Relaxed surfaces of AgCsF2 (P4/mmm)

Miller indices refer to the conventional cell with roughly a = 4.6 Å, c = 4.1 Å. A slab's termination, or an adsorbate's site, needn't be the most stable one. Unless it was free, the lattice is the bulk crystal's, which may come from another functional.

A (112) slab (7 Ag, 7 Cs and 14 F atoms), relaxed in r2SCAN with the first 10 atoms held:
28
Lattice="6.559 0 0 0 7.6603 0 0 0 28.2391" pbc="T T F"
Cs 3.28 3.066 12.425
Ag 3.28 6.897 12.425
F 1.64 5.492 13.272
F 4.919 5.492 13.272
Cs 0 0.258 14.12
Ag 0 4.088 14.12
F 1.64 2.684 14.967
F 4.919 2.684 14.967
Ag 3.28 1.28 15.814
Cs 3.28 5.111 15.814
F 4.59 6.519 8.593
Cs 3.383 1.316 9.018
Ag 3.306 5.099 9.312
F 1.854 3.737 9.892
F 5.074 3.417 10.091
Cs 6.529 5.921 10.681
Ag 0.068 2.151 10.843
F 1.604 0.736 11.42
F 4.81 0.627 11.615
F 4.81 7.55 16.624
F 1.604 7.441 16.819
Ag 0.068 6.026 17.396
Cs 6.529 2.256 17.558
F 5.074 4.76 18.149
F 1.854 4.44 18.347
Ag 3.306 3.078 18.927
Cs 3.383 6.861 19.221
F 4.59 1.658 19.646

A (112) slab (7 Ag, 7 Cs and 14 F atoms), relaxed in r2SCAN with the first 12 atoms held:
28
Lattice="6.559 0 0 0 7.6603 0 0 0 27.392" pbc="T T F"
F 1.64 0.64 11.578
F 4.919 0.64 11.578
Cs 3.28 3.066 12.425
Ag 3.28 6.897 12.425
F 1.64 5.492 13.272
F 4.919 5.492 13.272
Cs 0 0.258 14.12
Ag 0 4.088 14.12
F 1.64 2.684 14.967
F 4.919 2.684 14.967
Ag 3.28 1.28 15.814
Cs 3.28 5.111 15.814
F 1.86 6.08 8.639
F 4.699 6.08 8.639
Cs 3.28 0.838 8.764
Ag 3.28 4.632 9.196
F 1.714 3.252 9.938
F 4.845 3.252 9.938
Cs 0 5.736 10.626
Ag 0 1.976 10.689
F 1.651 7.434 16.82
F 4.908 7.434 16.82
Cs 0 2.212 17.432
Ag 0 5.896 17.393
Ag 3.28 2.85 18.207
F 1.647 4.531 18.309
F 4.912 4.531 18.309
Cs 3.28 6.737 19.13

A (001) slab (8 Ag, 8 Cs and 16 F atoms), relaxed in r2SCAN with the first 10 atoms held:
32
Lattice="6.559 0 0 0 6.559 0 0 0 32.2088" pbc="T T F"
Cs 3.28 0 14.126
Cs 0 3.28 14.126
Ag 0 0 16.104
F 1.64 1.64 16.104
F 4.919 1.64 16.104
Ag 3.28 3.28 16.104
F 1.64 4.919 16.104
F 4.919 4.919 16.104
Cs 3.28 0 18.083
Cs 0 3.28 18.083
Ag 0 0 8.548
F 5.138 1.422 8.575
F 1.422 5.138 8.575
Cs 3.28 0 10.168
Cs 0 3.28 10.168
Ag 0 0 11.87
F 1.513 1.513 11.998
F 5.046 5.046 11.998
F 4.786 1.773 12.255
Ag 3.28 3.28 12.333
F 1.773 4.786 12.255
Ag 0 0 19.875
F 1.507 1.507 19.954
F 5.052 5.052 19.954
F 4.793 1.766 20.211
F 1.766 4.793 20.211
Ag 3.28 3.28 20.338
Cs 3.28 0 22.041
Cs 0 3.28 22.041
F 1.858 1.858 23.634
F 4.701 4.701 23.634
Ag 3.28 3.28 23.66

A (101) slab (10 Ag, 10 Cs and 20 F atoms), relaxed in r2SCAN with the first 22 atoms held:
40
Lattice="7.6603 0 0 2.0442 7.3825 0 0 0 31.4318" pbc="T T F"
Ag 2.044 1.555 12.706
Cs 5.874 1.555 12.706
F 8.301 3.401 12.706
Cs 3.066 5.246 12.706
Ag 6.897 5.246 12.706
F 5.492 7.092 12.706
F 0.64 0.487 14.211
F 5.492 4.178 14.211
F 5.492 1.265 15.716
Ag 4.088 3.11 15.716
Cs 7.919 3.11 15.716
F 2.684 4.956 15.716
Cs 5.111 6.801 15.716
Ag 8.941 6.801 15.716
F 2.684 2.042 17.221
F 7.537 5.733 17.221
Ag 1.28 0.974 18.726
Cs 5.111 0.974 18.726
F 7.537 2.82 18.726
Cs 2.303 4.665 18.726
Ag 6.133 4.665 18.726
F 4.729 6.511 18.726
F 1.487 1.131 8.724
Cs 3.947 0.194 9.606
Cs 1.24 3.752 9.606
Ag 0.132 0.101 9.944
F 6.361 2.251 9.858
F 3.867 5.53 9.858
Ag 5.121 3.895 9.982
F 8.378 6.373 11.093
F 3.422 2.603 11.249
F 4.755 3.617 20.183
F 9.504 7.23 20.339
Ag 3.056 2.325 21.45
Ag 8.044 6.12 21.488
F 4.31 0.691 21.574
F 1.816 3.969 21.574
Cs 6.937 2.468 21.826
Cs 4.23 6.026 21.826
F 6.69 5.089 22.708

A (111) slab (12 Ag, 12 Cs and 24 F atoms), relaxed in r2SCAN with the first 22 atoms held:
48
Lattice="6.559 0 0 0 10.2791 0 0 0 31.5305" pbc="T T F"
Cs 3.28 0.385 13.24
F 1.64 2.955 13.24
F 4.919 2.955 13.24
Cs 0 5.525 13.24
F 1.64 8.094 13.24
F 4.919 8.094 13.24
Ag 0 1.908 14.503
Ag 3.28 7.048 14.503
F 1.64 0.862 15.765
F 4.919 0.862 15.765
Cs 3.28 3.432 15.765
F 1.64 6.002 15.765
F 4.919 6.002 15.765
Cs 0 8.571 15.765
Ag 0 4.955 17.028
Ag 3.28 10.095 17.028
Cs 0 1.339 18.29
F 1.64 3.909 18.29
F 4.919 3.909 18.29
Cs 3.28 6.479 18.29
F 1.64 9.049 18.29
F 4.919 9.049 18.29
Cs 0.226 10.094 8.032
F 4.959 1.954 8.407
F 1.287 7.643 8.625
Ag 3.475 1.155 9.56
Ag 0.067 6.443 9.77
F 1.872 0.262 10.526
Cs 3.353 7.617 10.645
F 5.312 9.964 10.563
Cs 0.081 2.673 10.703
F 5.151 5.292 10.712
F 1.83 5.085 10.922
Ag 0.156 8.884 11.807
Ag 3.409 3.986 11.945
Ag 0.129 8.018 19.586
Ag 3.436 3.119 19.724
F 5.109 6.918 20.608
F 1.871 6.711 20.819
Cs 3.36 9.331 20.828
Cs 0.074 4.387 20.885
F 5.152 1.462 21.005
F 2.033 2.039 20.968
Ag 3.347 5.561 21.76
Ag 0.195 0.57 21.971
F 4.566 4.36 22.905
F 1.68 10.049 23.124
Cs 3.506 1.91 23.499
